Relaxed structures: Pm-3m TmAu(100) on P42/mnm SnO2(100)

4 cells of TmAu(100) on 3 of SnO2(100), with [011] along [010]; the film is strained by −3.1% and −4.3% in the plane and +4.6% along its normal. The learned potential PET-MAD placed the film on the substrate, for up to three pairs of terminations. DFT then relaxed up to 6 Å on each side of the interface, with the rest of the substrate held and the rest of the film rigid, and the same atoms of each slab alone.

The interface (16 Au, 48 O, 24 Sn and 16 Tm atoms), relaxed in r2SCAN+rVV10:
104
Lattice="0 4.7519 0 -9.6145 0 0 0 0 48" pbc="T T F"
O -6.41 1.725 6.869
O -3.206 1.725 6.869
O -0.001 1.725 6.869
Sn -8.013 2.321 7.904
Sn -4.808 2.321 7.904
Sn -1.603 2.321 7.904
O -6.41 3.425 8.763
O -3.205 3.425 8.763
O 0 3.425 8.763
O -8.013 0.973 9.421
O -4.809 0.973 9.421
O -1.604 0.973 9.421
Sn -6.411 0.005 10.305
Sn -3.206 0.005 10.305
Sn -0.001 0.005 10.305
O -8.013 3.822 11.213
O -4.809 3.822 11.213
O -1.604 3.822 11.213
O -6.41 1.451 11.764
O -3.205 1.451 11.764
O 0 1.451 11.764
Sn -8.012 2.376 12.677
Sn -4.807 2.376 12.677
Sn -1.602 2.376 12.677
O -6.41 3.3 13.601
O -3.205 3.3 13.601
O 0 3.3 13.601
O -8.012 0.923 14.13
O -4.807 0.923 14.13
O -1.602 0.923 14.13
Sn -6.41 0 15.053
Sn -3.205 0 15.053
Sn 0 0 15.053
O -8.012 3.828 15.977
O -4.807 3.828 15.977
O -1.602 3.828 15.977
O -6.41 1.452 16.506
O -3.205 1.452 16.506
O 0 1.452 16.506
Sn -8.012 2.376 17.429
Sn -4.807 2.376 17.429
Sn -1.602 2.376 17.429
O -6.41 3.3 18.353
O -3.205 3.3 18.353
O 0 3.3 18.353
O -8.012 0.923 18.882
O -4.807 0.923 18.882
O -1.602 0.923 18.882
Sn -6.41 0 19.805
Sn -3.205 0 19.805
Sn 0 0 19.805
O -1.599 3.833 20.748
O -8.008 3.844 20.761
O -4.813 3.849 20.753
O -9.604 1.427 21.307
O -3.205 1.432 21.291
O -6.416 1.46 21.293
Sn -8.005 2.399 22.198
Sn -4.814 2.403 22.172
Sn -1.598 2.361 22.167
O -3.188 3.307 23.098
O -0.012 3.302 23.133
O -6.409 3.322 23.213
O -8.023 0.981 23.72
O -4.794 0.988 23.651
O -1.603 0.998 23.784
Sn -9.593 4.732 24.615
Sn -3.24 4.744 24.558
Sn -6.385 0.111 24.652
O -3.838 1.924 27.241
O -9.204 1.901 27.354
O -1.84 4.232 27.406
Tm -4.1 4.015 27.606
Tm -7.053 1.671 27.808
Tm -1.856 1.663 27.878
Tm -9.341 4.011 27.93
Au -6.614 4.038 29.26
Au -4.605 1.567 29.802
Au -9.366 1.544 30.112
Au -2.002 3.956 30.056
Tm -6.853 1.603 31.518
Tm -4.526 3.984 31.508
Tm -2.133 1.608 31.648
Tm -9.198 3.965 31.652
Au -9.275 1.604 33.411
Au -4.468 1.604 33.411
Au -6.872 3.98 33.411
Au -2.065 3.98 33.411
Tm -6.872 1.604 35.246
Tm -2.065 1.604 35.246
Tm -9.275 3.98 35.246
Tm -4.468 3.98 35.246
Au -9.275 1.607 37.134
Au -4.468 1.607 37.134
Au -6.871 3.983 37.134
Au -2.064 3.983 37.134
Tm -6.875 1.601 39.031
Tm -2.067 1.601 39.031
Tm -9.278 3.977 39.031
Tm -4.471 3.977 39.031
Au -9.281 1.603 40.773
Au -4.474 1.603 40.773
Au -6.877 3.979 40.773
Au -2.07 3.979 40.773

The strained slab of Pm-3m TmAu(100) alone (16 Au and 16 Tm atoms), relaxed in r2SCAN+rVV10:
32
Lattice="0 4.7519 0 -9.6145 0 0 0 0 26.88" pbc="T T F"
Tm -6.742 1.818 7.224
Tm -1.934 1.818 7.225
Tm -9.145 4.194 7.225
Tm -4.338 4.194 7.224
Au -9.146 1.818 8.83
Au -4.339 1.818 8.829
Au -6.742 4.195 8.83
Au -1.935 4.195 8.828
Tm -6.741 1.818 10.782
Tm -1.934 1.818 10.782
Tm -9.145 4.194 10.782
Tm -4.337 4.194 10.781
Au -9.145 1.818 12.58
Au -4.338 1.818 12.58
Au -6.741 4.194 12.58
Au -1.934 4.194 12.58
Tm -6.741 1.818 14.415
Tm -1.934 1.818 14.415
Tm -9.145 4.194 14.415
Tm -4.338 4.194 14.415
Au -9.145 1.822 16.302
Au -4.337 1.822 16.302
Au -6.741 4.198 16.302
Au -1.934 4.198 16.302
Tm -6.744 1.816 18.199
Tm -1.937 1.816 18.199
Tm -9.148 4.192 18.199
Tm -4.34 4.192 18.199
Au -9.15 1.818 19.941
Au -4.343 1.818 19.941
Au -6.747 4.194 19.941
Au -1.939 4.194 19.941
